Relaxed structures from a DFT study of interstitial N at the metastable form of the coincidence interface of RuAl(110) with O-terminated α-quartz SiO2(0001)

They can include metastable forms and reference structures, such as a clean host or a free molecule. Learned potentials proposed many of the starting structures, and made any amorphous part.

A slab (Al66O72Ru66Si30, net moment 6.5 μB), relaxed in r2SCAN with the first 38 atoms held:
234
Lattice="0 8.4365 0 -14.9137 0 0 0 0 36.83" pbc="T T F"
Si -7.109 1.477 15.143
Si -12.149 1.539 15.18
Si -4.589 5.694 15.153
Si -9.642 5.775 15.157
Si -14.53 5.957 15.245
Si -2.191 1.655 15.305
O -5.841 2.028 15.995
O -3.254 6.054 16.011
O -13.243 0.809 16.136
O -10.845 1.827 16.102
O -10.687 4.999 16.139
O -5.65 5.104 16.231
O -13.221 6.101 16.18
O -8.434 6.204 16.172
O -8.008 0.705 16.287
O -0.905 1.721 16.315
O -3.345 1.263 16.419
O -0.666 5.483 16.441
Al -2.251 5.518 17.443
Al -5.066 1.272 17.483
Al -14.29 1.354 17.501
Ru -9.938 3.483 17.603
Ru -6.444 3.463 17.618
Al -10.987 1.09 17.748
Al -8.128 5.328 17.744
Al -11.145 5.762 17.732
Ru -9.379 7.643 17.661
Ru -12.75 7.711 17.687
Ru -3.587 7.673 17.713
Al -8.199 1.656 17.82
Ru -0.695 3.489 17.815
Al -14.022 5.457 17.786
Ru -6.732 7.784 17.778
Al -2.129 1.328 17.915
Ru -3.637 3.45 17.902
Al -5.231 5.747 17.865
Ru -0.716 7.587 17.907
Ru -12.616 3.34 17.99
O -7.317 2.976 6.414
O -3.739 2.966 6.501
O -1.291 6.975 6.49
O -5.616 7.709 6.464
O -13.759 3.036 6.657
O -8.675 2.972 6.653
O -7.041 5.216 7.39
O -4.684 2.152 7.525
O -12.574 6.269 7.566
O -2.259 6.252 7.568
Si -13.251 3.715 7.931
Si -7.938 3.909 7.882
O -12.012 4.929 7.903
Si -6.195 7.583 7.93
O -7.471 6.48 7.995
Si -1.317 7.493 8.017
Si -3.737 3.354 8.069
O -1.874 0.473 8.471
O -6.948 0.427 8.598
O -4.385 4.678 8.646
O -9.256 4.51 8.652
O -12.341 0.104 8.913
O -14.415 4.474 8.86
Si -11.954 7.001 8.883
O -12.464 2.773 9.034
O -0.099 7.129 9.031
O -5.039 7.19 9.046
O -7.262 3.016 9.056
O -2.521 2.956 9.054
O -10.411 6.838 9.272
Si -6.922 1.585 9.694
Si -1.982 1.564 9.654
Si -14.534 5.766 9.739
Si -4.525 5.845 9.738
Si -12.101 1.448 9.809
Si -9.555 5.551 9.81
O -12.883 6.177 10.219
O -10.565 1.521 10.295
O -0.545 1.836 10.335
O -5.472 1.75 10.415
O -3.071 6.097 10.453
O -8.23 5.958 10.628
O -2.975 1.008 10.812
O -7.997 1.211 10.86
O -10.613 4.946 10.923
O -5.593 5.343 10.854
O -13.032 1.243 11.136
O -0.512 5.533 11.057
Si -4.415 1.238 11.505
Si -9.476 1.341 11.462
Si -11.968 5.507 11.543
Si -14.559 1.433 11.601
Si -7.017 5.501 11.588
Si -2.043 5.637 11.606
O -2.461 4.194 12.195
O -12.775 4.308 12.213
O -4.894 8.287 12.181
O -0.219 0.069 12.254
O -7.367 4.087 12.3
O -9.832 8.434 12.302
O -9.542 2.597 12.493
O -11.845 6.757 12.536
O -4.259 2.339 12.695
O -6.905 6.646 12.723
O -14.632 2.566 12.764
O -2.041 6.707 12.826
Si -8.518 3.547 13.298
Si -3.417 3.551 13.323
Si -5.899 7.74 13.319
Si -10.932 7.856 13.315
Si -13.623 3.632 13.423
Si -1.115 7.877 13.432
O -6.76 0.528 13.907
O -11.87 0.581 13.908
O -4.4 4.672 13.922
O -9.296 4.827 13.905
O -14.467 4.805 14.134
O -2.055 0.526 14.17
O -7.895 2.747 14.545
O -5.074 7.105 14.543
O -12.707 2.934 14.553
O -2.506 3.047 14.58
O -10.232 7.146 14.57
O -0.111 7.316 14.569
Ru -6.613 1.347 19.708
Ru -12.63 1.453 19.653
Ru -3.618 5.542 19.721
Ru -9.619 5.59 19.74
Ru -0.627 1.335 19.804
Ru -9.633 1.36 19.78
Ru -3.714 1.391 19.791
Al -8.132 3.476 19.764
Ru -12.594 5.54 19.766
Ru -6.674 5.599 19.783
Ru -0.726 5.64 19.75
Al -11.115 7.683 19.752
Al -5.127 7.685 19.807
Al -14.216 3.522 19.939
Al -10.999 3.501 19.916
Al -5.22 3.5 19.858
Al -2.126 3.45 19.901
Al -14.036 7.692 19.859
Al -8.155 7.698 19.859
Al -2.237 7.737 19.888
Al -8.11 1.347 21.875
Al -14.083 1.366 21.925
Al -11.138 1.378 21.881
Al -5.173 1.374 21.916
Al -2.176 1.357 21.904
Ru -12.609 3.482 21.932
Ru -9.585 3.465 21.938
Ru -6.668 3.482 21.917
Ru -3.666 3.469 21.937
Al -14.117 5.59 21.901
Al -11.096 5.576 21.896
Al -8.156 5.605 21.902
Al -5.131 5.575 21.876
Al -2.183 5.591 21.925
Ru -12.59 7.69 21.895
Ru -9.648 7.702 21.904
Ru -6.631 7.687 21.916
Ru -3.679 7.693 21.931
Ru -0.672 7.693 21.931
Ru -0.698 3.474 21.986
Ru -12.605 1.365 24.012
Ru -9.63 1.375 24.001
Ru -6.645 1.37 24.019
Ru -3.656 1.363 24.03
Ru -0.691 1.37 24.032
Al -11.119 3.477 24.032
Al -5.147 3.468 24.035
Ru -12.612 5.583 24
Ru -9.624 5.574 24.024
Ru -6.633 5.572 24.007
Ru -3.671 5.586 24.032
Ru -0.688 5.58 24.033
Al -14.097 7.694 24.034
Al -11.13 7.69 24.017
Al -8.146 7.691 24.002
Al -5.148 7.696 24.029
Al -2.167 7.688 24.04
Al -14.089 3.473 24.064
Al -8.125 3.475 24.062
Al -2.195 3.476 24.083
Al -14.109 1.366 26.112
Al -11.127 1.376 26.091
Al -8.131 1.353 26.074
Al -5.148 1.366 26.126
Al -14.098 5.585 26.103
Al -11.137 5.577 26.087
Al -8.093 5.592 26.1
Al -5.17 5.575 26.131
Ru -12.618 7.698 26.147
Ru -9.662 7.688 26.118
Ru -6.629 7.69 26.104
Ru -3.657 7.696 26.138
Al -2.182 1.371 26.17
Ru -12.584 3.475 26.164
Ru -9.574 3.483 26.206
Ru -6.665 3.465 26.197
Ru -3.693 3.469 26.176
Ru -0.684 3.474 26.169
Al -2.194 5.576 26.167
Ru -0.683 7.692 26.153
Al -8.171 7.725 28.054
Ru -9.658 1.347 28.209
Ru -6.662 1.353 28.234
Al -14.087 3.475 28.199
Al -2.163 3.482 28.196
Ru -9.661 5.625 28.205
Al -14.076 7.697 28.214
Al -5.119 7.657 28.182
Al -2.204 7.684 28.188
Ru -0.653 1.34 28.344
Ru -12.596 1.391 28.283
Al -11.007 3.481 28.273
Al -5.233 3.489 28.302
Ru -12.586 5.566 28.271
Ru -6.666 5.637 28.336
Ru -3.713 5.551 28.307
Ru -0.636 5.608 28.314
Al -11.224 7.704 28.276
Ru -3.713 1.39 28.375
Ru -8.086 3.491 28.417
Al -2.187 5.573 30.135
Al -5.263 0.928 30.236
Al -2.162 1.366 30.176
Al -8.203 1.528 30.226
Ru -6.979 7.557 30.155
Ru -9.541 7.695 30.244
Ru -11.053 1.294 30.28
Al -14.053 1.718 30.291
Ru -12.375 3.492 30.33
Al -14.055 5.257 30.268
Al -8.333 5.259 30.289
Ru -11.046 5.694 30.273

A slab (Al66NO72Ru66Si30, net moment 7.5 μB), relaxed in r2SCAN with the first 38 atoms held:
235
Lattice="0 8.4365 0 -14.9137 0 0 0 0 36.83" pbc="T T F"
Si -7.109 1.477 15.143
Si -12.149 1.539 15.18
Si -4.589 5.694 15.153
Si -9.642 5.775 15.157
Si -14.53 5.957 15.245
Si -2.191 1.655 15.305
O -5.841 2.028 15.995
O -3.254 6.054 16.011
O -13.243 0.809 16.136
O -10.845 1.827 16.102
O -10.687 4.999 16.139
O -5.65 5.104 16.231
O -13.221 6.101 16.18
O -8.434 6.204 16.172
O -8.008 0.705 16.287
O -0.905 1.721 16.315
O -3.345 1.263 16.419
O -0.666 5.483 16.441
Al -2.251 5.518 17.443
Al -5.066 1.272 17.483
Al -14.29 1.354 17.501
Ru -9.938 3.483 17.603
Ru -6.444 3.463 17.618
Al -10.987 1.09 17.748
Al -8.128 5.328 17.744
Al -11.145 5.762 17.732
Ru -9.379 7.643 17.661
Ru -12.75 7.711 17.687
Ru -3.587 7.673 17.713
Al -8.199 1.656 17.82
Ru -0.695 3.489 17.815
Al -14.022 5.457 17.786
Ru -6.732 7.784 17.778
Al -2.129 1.328 17.915
Ru -3.637 3.45 17.902
Al -5.231 5.747 17.865
Ru -0.716 7.587 17.907
Ru -12.616 3.34 17.99
O -3.821 2.891 6.539
O -10.696 7.763 6.498
O -8.73 2.829 6.587
O -1.263 7.032 6.572
O -6.33 7.068 6.592
O -13.502 3.029 6.668
O -4.758 2.113 7.599
O -12.023 5.123 7.56
O -2.283 6.342 7.616
O -9.628 2.009 7.65
O -7.225 6.28 7.683
O -12.547 6.458 7.764
Si -13.149 3.913 7.93
Si -11.302 7.562 7.98
Si -8.737 3.276 8.14
Si -3.821 3.349 8.089
Si -6.301 7.538 8.137
Si -1.307 7.548 8.104
O -1.893 0.547 8.483
O -12.094 0.376 8.633
O -4.467 4.713 8.588
O -6.962 0.452 8.655
O -9.456 4.584 8.673
O -14.401 4.664 8.665
O -12.457 2.995 9.1
O -7.485 2.982 9.123
O -2.606 3 9.09
O -10.189 7.08 9.073
O -5.05 7.221 9.111
O -0.147 7.214 9.166
Si -12.057 1.57 9.706
Si -2.03 1.614 9.683
Si -4.546 5.823 9.748
Si -6.997 1.593 9.787
Si -14.494 5.814 9.769
Si -9.589 5.757 9.759
O -10.559 1.693 10.327
O -0.613 1.909 10.381
O -8.134 6.03 10.434
O -5.543 1.826 10.461
O -13.072 6.062 10.487
O -3.117 6.084 10.458
O -3.046 1.03 10.809
O -8.038 1.141 10.942
O -13.061 1.203 10.948
O -5.604 5.308 10.86
O -0.61 5.371 10.947
O -10.581 5.279 10.955
Si -9.539 1.323 11.506
Si -4.47 1.254 11.524
Si -7.06 5.506 11.522
Si -14.528 1.446 11.556
Si -12.03 5.562 11.596
Si -2.06 5.598 11.58
O -4.972 8.287 12.148
O -7.488 4.095 12.196
O -2.526 4.18 12.2
O -9.948 8.375 12.235
O -0.192 0.1 12.255
O -12.524 4.219 12.346
O -9.568 2.527 12.595
O -4.3 2.311 12.748
O -14.515 2.57 12.732
O -6.953 6.622 12.693
O -11.962 6.725 12.718
O -2 6.704 12.777
Si -8.537 3.542 13.297
Si -3.447 3.536 13.341
Si -5.948 7.715 13.302
Si -10.984 7.83 13.34
Si -13.545 3.64 13.443
Si -1.098 7.883 13.409
O -6.798 0.495 13.923
O -11.862 0.619 13.9
O -4.43 4.652 13.942
O -9.295 4.821 13.919
O -14.431 4.823 14.111
O -2.047 0.528 14.164
O -7.826 2.78 14.526
O -5.09 7.086 14.511
O -2.517 3.05 14.593
O -10.2 7.173 14.587
O -0.129 7.316 14.582
O -12.749 2.947 14.666
Ru -6.611 1.345 19.707
Ru -12.628 1.453 19.654
Ru -3.616 5.54 19.718
Ru -9.618 5.59 19.74
Ru -0.727 5.641 19.748
Ru -0.626 1.334 19.804
Ru -9.632 1.36 19.78
Ru -3.716 1.393 19.789
Al -8.131 3.475 19.765
Ru -12.595 5.538 19.765
Ru -6.674 5.598 19.784
Al -11.116 7.683 19.751
Al -5.126 7.683 19.808
Al -2.125 3.449 19.905
Al -14.215 3.522 19.937
Al -10.998 3.5 19.914
Al -5.22 3.5 19.861
Al -14.033 7.693 19.858
Al -8.156 7.698 19.86
Al -2.238 7.738 19.888
Al -8.108 1.346 21.878
Al -14.081 1.366 21.924
Al -11.136 1.379 21.882
Al -5.173 1.373 21.921
Al -2.177 1.359 21.905
Ru -12.609 3.481 21.929
Ru -9.584 3.463 21.938
Ru -6.666 3.481 21.921
Ru -3.669 3.467 21.942
Al -14.117 5.59 21.898
Al -11.097 5.573 21.889
Al -8.155 5.603 21.902
Al -5.129 5.577 21.876
Al -2.185 5.59 21.923
Ru -12.588 7.689 21.897
Ru -9.65 7.701 21.905
Ru -6.631 7.686 21.917
Ru -3.678 7.695 21.929
Ru -0.67 7.694 21.929
Ru -0.695 3.474 21.985
Ru -12.602 1.362 24.01
Ru -9.629 1.373 24.003
Ru -6.647 1.367 24.026
Ru -3.654 1.364 24.037
Ru -0.688 1.37 24.028
Al -11.122 3.473 24.028
Al -5.152 3.467 24.048
Ru -12.612 5.583 23.994
Ru -9.634 5.572 24.014
Ru -6.632 5.575 24.005
Ru -3.668 5.589 24.031
Ru -0.685 5.581 24.026
Al -14.098 7.694 24.036
Al -11.125 7.69 24.027
Al -8.149 7.687 24.002
Al -5.146 7.697 24.033
Al -2.163 7.691 24.036
Al -14.088 3.471 24.061
Al -8.122 3.473 24.063
Al -2.194 3.477 24.083
Al -14.103 1.366 26.107
Al -11.122 1.371 26.097
Al -8.125 1.352 26.084
Al -5.147 1.382 26.119
Al -14.095 5.585 26.094
Al -11.142 5.578 26.084
Al -8.125 5.594 26.067
Al -5.161 5.571 26.112
Ru -12.616 7.696 26.149
Ru -9.649 7.692 26.136
Ru -6.634 7.677 26.116
Ru -3.645 7.681 26.15
Al -2.174 1.377 26.159
Ru -12.585 3.471 26.156
Ru -9.584 3.476 26.195
Ru -6.686 3.482 26.226
Ru -3.682 3.5 26.2
Ru -0.682 3.478 26.166
Al -2.187 5.578 26.157
Ru -0.686 7.692 26.158
Al -8.145 7.694 28.101
Al -5.114 7.802 28.105
Ru -9.644 1.331 28.229
Al -5.192 3.413 28.248
Al -14.08 3.468 28.193
Al -2.156 3.498 28.197
Ru -9.66 5.619 28.187
Al -14.076 7.699 28.217
Al -2.187 7.693 28.205
Ru -12.587 1.382 28.284
Ru -6.659 1.355 28.265
Ru -0.638 1.35 28.33
Al -11.016 3.477 28.258
Ru -6.633 5.544 28.317
Ru -12.608 5.562 28.271
Ru -0.653 5.605 28.297
Al -11.229 7.688 28.283
Ru -3.662 1.399 28.365
Ru -8.141 3.455 28.446
Ru -3.829 5.623 28.507
N -5.359 6.393 29.537
Al -5.18 1.009 30.244
Al -2.126 1.378 30.185
Al -2.066 5.541 30.183
Ru -6.789 7.551 30.19
Ru -9.525 7.679 30.231
Ru -11.044 1.278 30.286
Al -8.179 1.456 30.271
Al -14.051 1.707 30.292
Ru -12.362 3.474 30.325
Al -14.054 5.239 30.282
Al -8.39 5.296 30.277
Ru -11.063 5.66 30.282

A slab (Al66NO72Ru66Si30, net moment 6.4 μB), relaxed in r2SCAN with the first 38 atoms held:
235
Lattice="0 8.4365 0 -14.9137 0 0 0 0 36.83" pbc="T T F"
Si -7.109 1.477 15.143
Si -12.149 1.539 15.18
Si -4.589 5.694 15.153
Si -9.642 5.775 15.157
Si -14.53 5.957 15.245
Si -2.191 1.655 15.305
O -5.841 2.028 15.995
O -3.254 6.054 16.011
O -13.243 0.809 16.136
O -10.845 1.827 16.102
O -10.687 4.999 16.139
O -5.65 5.104 16.231
O -13.221 6.101 16.18
O -8.434 6.204 16.172
O -8.008 0.705 16.287
O -0.905 1.721 16.315
O -3.345 1.263 16.419
O -0.666 5.483 16.441
Al -2.251 5.518 17.443
Al -5.066 1.272 17.483
Al -14.29 1.354 17.501
Ru -9.938 3.483 17.603
Ru -6.444 3.463 17.618
Al -10.987 1.09 17.748
Al -8.128 5.328 17.744
Al -11.145 5.762 17.732
Ru -9.379 7.643 17.661
Ru -12.75 7.711 17.687
Ru -3.587 7.673 17.713
Al -8.199 1.656 17.82
Ru -0.695 3.489 17.815
Al -14.022 5.457 17.786
Ru -6.732 7.784 17.778
Al -2.129 1.328 17.915
Ru -3.637 3.45 17.902
Al -5.231 5.747 17.865
Ru -0.716 7.587 17.907
Ru -12.616 3.34 17.99
O -8.792 5.425 5.758
O -3.847 3.01 6.517
O -5.526 8.289 6.536
O -13.316 3.167 6.605
O -1.257 7.048 6.585
O -7.946 2.665 6.9
Si -8.893 6.25 7.128
O -10.026 7.451 7.106
N -7.368 3.439 7.442
O -4.877 2.267 7.491
O -12.011 5.283 7.507
O -7.408 6.808 7.493
O -2.26 6.341 7.633
Si -13.08 4.045 7.91
O -12.487 6.614 7.883
Si -6.277 7.866 7.928
Si -3.88 3.421 8.085
Si -1.316 7.575 8.114
Si -11.185 7.605 8.224
O -11.923 0.586 8.443
O -9.315 5.293 8.41
O -1.928 0.567 8.478
O -6.984 0.682 8.645
O -14.386 4.736 8.597
O -4.509 4.79 8.567
O -5.238 7.249 9.036
O -2.704 2.993 9.092
O -12.423 3.104 9.078
O -7.419 3.223 9.221
O -0.141 7.266 9.172
O -10.447 7.26 9.647
Si -2.081 1.626 9.687
Si -12.026 1.662 9.656
Si -4.658 5.917 9.711
Si -7.007 1.798 9.809
Si -14.529 5.836 9.753
Si -9.633 5.862 9.883
O -10.587 1.736 10.374
O -0.663 1.952 10.369
O -3.219 6.173 10.436
O -5.522 1.866 10.498
O -13.141 6.011 10.548
O -8.247 6.067 10.674
O -3.054 1.014 10.828
O -13.111 1.204 10.797
O -10.647 5.016 10.829
O -0.722 5.367 10.842
O -5.657 5.359 10.851
O -8.028 1.267 10.964
Si -4.481 1.253 11.545
Si -9.526 1.398 11.523
Si -14.539 1.459 11.498
Si -2.145 5.641 11.523
Si -12.007 5.502 11.561
Si -7.069 5.498 11.6
O -0.182 0.116 12.225
O -2.591 4.222 12.169
O -4.975 8.276 12.157
O -9.861 0.026 12.315
O -7.419 4.065 12.271
O -12.502 4.219 12.402
O -9.601 2.595 12.62
O -11.807 6.717 12.609
O -14.486 2.568 12.689
O -2.004 6.731 12.732
O -4.278 2.283 12.791
O -6.913 6.576 12.803
Si -3.449 3.54 13.34
Si -8.528 3.55 13.322
Si -5.926 7.716 13.331
Si -10.936 7.849 13.331
Si -1.09 7.891 13.379
Si -13.551 3.632 13.452
O -6.782 0.505 13.927
O -11.879 0.598 13.903
O -9.274 4.85 13.915
O -4.438 4.646 13.954
O -14.447 4.806 14.125
O -2.027 0.528 14.166
O -5.052 7.115 14.548
O -0.122 7.303 14.549
O -7.862 2.775 14.57
O -2.497 3.057 14.586
O -10.219 7.176 14.615
O -12.774 2.938 14.687
Ru -6.613 1.346 19.707
Ru -12.629 1.455 19.655
Ru -3.617 5.541 19.721
Ru -9.619 5.591 19.741
Ru -0.626 1.334 19.805
Ru -9.633 1.36 19.781
Ru -3.714 1.393 19.791
Al -8.133 3.476 19.763
Ru -12.594 5.537 19.767
Ru -6.674 5.6 19.784
Ru -0.726 5.641 19.751
Al -11.116 7.683 19.752
Al -5.126 7.685 19.807
Al -14.216 3.522 19.938
Al -10.998 3.501 19.914
Al -5.22 3.501 19.857
Al -2.124 3.45 19.9
Al -14.034 7.692 19.857
Al -8.156 7.698 19.859
Al -2.238 7.738 19.887
Al -8.11 1.347 21.876
Al -14.082 1.366 21.926
Al -11.138 1.378 21.882
Al -5.173 1.374 21.916
Al -2.176 1.357 21.904
Ru -12.609 3.482 21.932
Ru -9.585 3.465 21.938
Ru -6.668 3.482 21.917
Ru -3.666 3.469 21.936
Al -14.117 5.59 21.902
Al -11.096 5.575 21.897
Al -8.156 5.605 21.902
Al -5.131 5.575 21.877
Al -2.183 5.591 21.926
Ru -12.59 7.69 21.895
Ru -9.649 7.702 21.904
Ru -6.63 7.687 21.916
Ru -3.678 7.693 21.93
Ru -0.671 7.694 21.93
Ru -0.697 3.474 21.985
Ru -12.605 1.366 24.012
Ru -9.63 1.375 24.001
Ru -6.645 1.371 24.02
Ru -3.656 1.363 24.03
Ru -0.691 1.37 24.032
Al -11.119 3.477 24.032
Al -5.147 3.468 24.034
Ru -12.612 5.582 24
Ru -9.624 5.574 24.025
Ru -6.632 5.572 24.007
Ru -3.671 5.587 24.032
Ru -0.687 5.58 24.033
Al -14.097 7.694 24.033
Al -11.13 7.69 24.017
Al -8.146 7.691 24.002
Al -5.148 7.696 24.029
Al -2.166 7.689 24.039
Al -14.089 3.473 24.064
Al -8.125 3.475 24.062
Al -2.195 3.476 24.083
Al -14.108 1.366 26.112
Al -11.126 1.376 26.092
Al -8.13 1.353 26.074
Al -5.148 1.366 26.126
Al -14.098 5.585 26.104
Al -11.137 5.577 26.088
Al -8.093 5.592 26.1
Al -5.17 5.576 26.131
Ru -12.617 7.698 26.147
Ru -9.662 7.688 26.118
Ru -6.629 7.69 26.104
Ru -3.657 7.696 26.138
Al -2.182 1.371 26.17
Ru -12.584 3.475 26.164
Ru -9.574 3.483 26.206
Ru -6.665 3.466 26.197
Ru -3.693 3.47 26.176
Ru -0.684 3.474 26.169
Al -2.194 5.576 26.168
Ru -0.683 7.692 26.153
Al -8.17 7.725 28.054
Ru -9.658 1.347 28.21
Ru -6.662 1.353 28.234
Al -14.087 3.475 28.199
Al -2.163 3.482 28.196
Ru -9.66 5.625 28.205
Al -14.076 7.697 28.214
Al -5.119 7.657 28.181
Al -2.204 7.684 28.188
Ru -0.653 1.34 28.344
Ru -12.596 1.391 28.283
Al -11.007 3.481 28.273
Al -5.232 3.489 28.302
Ru -12.586 5.566 28.271
Ru -6.666 5.638 28.336
Ru -3.713 5.551 28.307
Ru -0.635 5.608 28.314
Al -11.223 7.704 28.276
Ru -3.713 1.39 28.375
Ru -8.086 3.491 28.417
Al -2.187 5.574 30.135
Al -5.262 0.928 30.236
Al -2.162 1.367 30.177
Al -8.202 1.528 30.226
Ru -6.979 7.558 30.155
Ru -9.541 7.695 30.244
Ru -11.052 1.294 30.28
Al -14.053 1.718 30.291
Ru -12.375 3.492 30.33
Al -14.055 5.256 30.268
Al -8.332 5.259 30.289
Ru -11.046 5.694 30.274

A slab (Al66O72Ru66Si30, net moment 10.9 μB), relaxed in r2SCAN with the first 38 atoms held:
234
Lattice="0 8.4365 0 -14.9137 0 0 0 0 36.83" pbc="T T F"
Si -7.109 1.477 15.143
Si -12.149 1.539 15.18
Si -4.589 5.694 15.153
Si -9.642 5.775 15.157
Si -14.53 5.957 15.245
Si -2.191 1.655 15.305
O -5.841 2.028 15.995
O -3.254 6.054 16.011
O -13.243 0.809 16.136
O -10.845 1.827 16.102
O -10.687 4.999 16.139
O -5.65 5.104 16.231
O -13.221 6.101 16.18
O -8.434 6.204 16.172
O -8.008 0.705 16.287
O -0.905 1.721 16.315
O -3.345 1.263 16.419
O -0.666 5.483 16.441
Al -2.251 5.518 17.443
Al -5.066 1.272 17.483
Al -14.29 1.354 17.501
Ru -9.938 3.483 17.603
Ru -6.444 3.463 17.618
Al -10.987 1.09 17.748
Al -8.128 5.328 17.744
Al -11.145 5.762 17.732
Ru -9.379 7.643 17.661
Ru -12.75 7.711 17.687
Ru -3.587 7.673 17.713
Al -8.199 1.656 17.82
Ru -0.695 3.489 17.815
Al -14.022 5.457 17.786
Ru -6.732 7.784 17.778
Al -2.129 1.328 17.915
Ru -3.637 3.45 17.902
Al -5.231 5.747 17.865
Ru -0.716 7.587 17.907
Ru -12.616 3.34 17.99
O -8.73 5.408 5.784
O -3.73 3.153 6.478
O -5.502 8.217 6.537
O -13.36 3.165 6.598
O -1.27 7.04 6.595
O -10.016 7.387 7.092
Si -8.86 6.209 7.182
O -4.803 2.383 7.327
O -6.969 3.638 7.502
O -12.024 5.262 7.478
O -7.416 6.821 7.612
O -2.267 6.341 7.653
Si -13.088 4.036 7.91
O -12.48 6.59 7.882
Si -6.275 7.905 7.948
Si -3.845 3.503 8.062
Si -1.319 7.578 8.12
Si -11.168 7.573 8.215
O -11.905 0.556 8.429
O -9.325 5.258 8.439
O -1.926 0.576 8.474
O -6.914 0.811 8.559
O -14.384 4.731 8.608
O -4.51 4.842 8.573
O -12.427 3.072 9.048
O -2.721 3.002 9.09
O -5.247 7.307 9.087
O -0.139 7.268 9.171
O -7.461 3.331 9.406
Si -12.022 1.635 9.64
O -10.436 7.244 9.645
Si -2.087 1.635 9.684
Si -4.661 5.962 9.732
Si -7.003 1.853 9.794
Si -14.528 5.839 9.758
Si -9.629 5.842 9.902
O -10.598 1.724 10.377
O -0.669 1.966 10.364
O -3.211 6.196 10.442
O -5.515 1.873 10.496
O -13.141 6.013 10.553
O -8.254 6.06 10.706
O -3.053 1.019 10.825
O -13.123 1.189 10.771
O -10.654 5.009 10.847
O -0.722 5.372 10.845
O -8.027 1.209 10.9
O -5.644 5.38 10.869
Si -4.482 1.257 11.541
Si -9.505 1.383 11.497
Si -14.54 1.459 11.486
Si -2.144 5.647 11.528
Si -12.009 5.508 11.572
Si -7.061 5.496 11.613
O -0.189 0.119 12.218
O -2.594 4.226 12.166
O -4.966 8.279 12.161
O -9.848 0.025 12.316
O -7.381 4.07 12.312
O -12.505 4.229 12.417
O -9.558 2.589 12.585
O -11.811 6.73 12.611
O -14.477 2.565 12.679
O -2.001 6.729 12.743
O -4.272 2.281 12.793
O -6.912 6.583 12.813
Si -8.517 3.549 13.326
Si -3.448 3.54 13.339
Si -5.921 7.72 13.332
Si -10.928 7.855 13.329
Si -1.086 7.894 13.379
Si -13.556 3.631 13.456
O -6.775 0.514 13.924
O -11.87 0.605 13.902
O -9.283 4.841 13.917
O -4.436 4.646 13.956
O -14.457 4.8 14.13
O -2.023 0.528 14.169
O -0.112 7.306 14.545
O -7.877 2.772 14.587
O -2.494 3.057 14.585
O -5.05 7.119 14.553
O -10.217 7.177 14.615
O -12.782 2.936 14.693
Ru -6.613 1.346 19.707
Ru -12.629 1.455 19.655
Ru -3.617 5.541 19.721
Ru -9.619 5.591 19.741
Ru -0.626 1.334 19.805
Ru -9.633 1.359 19.781
Ru -3.714 1.393 19.791
Al -8.133 3.476 19.763
Ru -12.594 5.537 19.767
Ru -6.674 5.6 19.784
Ru -0.726 5.642 19.751
Al -11.116 7.683 19.752
Al -5.126 7.685 19.807
Al -14.216 3.522 19.938
Al -10.998 3.5 19.914
Al -5.221 3.501 19.857
Al -2.124 3.45 19.9
Al -14.034 7.692 19.857
Al -8.156 7.698 19.859
Al -2.238 7.738 19.887
Al -8.11 1.346 21.876
Al -14.082 1.366 21.926
Al -11.138 1.378 21.882
Al -5.173 1.374 21.916
Al -2.176 1.357 21.904
Ru -12.609 3.482 21.932
Ru -9.585 3.465 21.938
Ru -6.668 3.482 21.917
Ru -3.666 3.469 21.936
Al -14.117 5.59 21.902
Al -11.096 5.575 21.897
Al -8.156 5.605 21.903
Al -5.131 5.575 21.877
Al -2.183 5.591 21.926
Ru -12.59 7.69 21.895
Ru -9.649 7.702 21.904
Ru -6.63 7.687 21.916
Ru -3.678 7.693 21.93
Ru -0.671 7.694 21.93
Ru -0.697 3.474 21.985
Ru -12.605 1.366 24.012
Ru -9.63 1.375 24.001
Ru -6.645 1.371 24.02
Ru -3.656 1.363 24.03
Ru -0.691 1.37 24.033
Al -11.119 3.477 24.032
Al -5.147 3.468 24.034
Ru -12.612 5.582 24
Ru -9.624 5.574 24.025
Ru -6.632 5.572 24.007
Ru -3.671 5.587 24.033
Ru -0.687 5.58 24.033
Al -14.097 7.694 24.033
Al -11.13 7.69 24.017
Al -8.146 7.691 24.002
Al -5.148 7.696 24.029
Al -2.166 7.689 24.039
Al -14.089 3.473 24.064
Al -8.125 3.475 24.062
Al -2.195 3.476 24.083
Al -14.108 1.366 26.112
Al -11.126 1.376 26.092
Al -8.13 1.353 26.074
Al -5.148 1.366 26.126
Al -14.098 5.585 26.104
Al -11.137 5.577 26.088
Al -8.093 5.592 26.1
Al -5.17 5.576 26.131
Ru -12.617 7.698 26.147
Ru -9.662 7.688 26.118
Ru -6.629 7.69 26.104
Ru -3.657 7.696 26.138
Al -2.182 1.371 26.17
Ru -12.584 3.475 26.164
Ru -9.574 3.483 26.206
Ru -6.665 3.465 26.197
Ru -3.693 3.47 26.176
Ru -0.684 3.474 26.169
Al -2.194 5.576 26.168
Ru -0.683 7.692 26.153
Al -8.17 7.725 28.054
Ru -9.658 1.347 28.21
Ru -6.662 1.353 28.234
Al -14.087 3.475 28.199
Al -2.163 3.482 28.196
Ru -9.66 5.625 28.205
Al -14.076 7.697 28.214
Al -5.119 7.657 28.182
Al -2.204 7.684 28.188
Ru -0.653 1.34 28.344
Ru -12.596 1.391 28.283
Al -11.007 3.481 28.273
Al -5.233 3.489 28.302
Ru -12.586 5.566 28.271
Ru -6.666 5.638 28.336
Ru -3.713 5.551 28.307
Ru -0.635 5.608 28.314
Al -11.223 7.704 28.276
Ru -3.713 1.39 28.375
Ru -8.086 3.491 28.417
Al -2.187 5.574 30.135
Al -5.262 0.928 30.236
Al -2.162 1.367 30.177
Al -8.203 1.528 30.226
Ru -6.979 7.557 30.155
Ru -9.541 7.695 30.244
Ru -11.052 1.294 30.28
Al -14.053 1.718 30.291
Ru -12.375 3.492 30.33
Al -14.055 5.256 30.268
Al -8.332 5.259 30.289
Ru -11.046 5.694 30.274
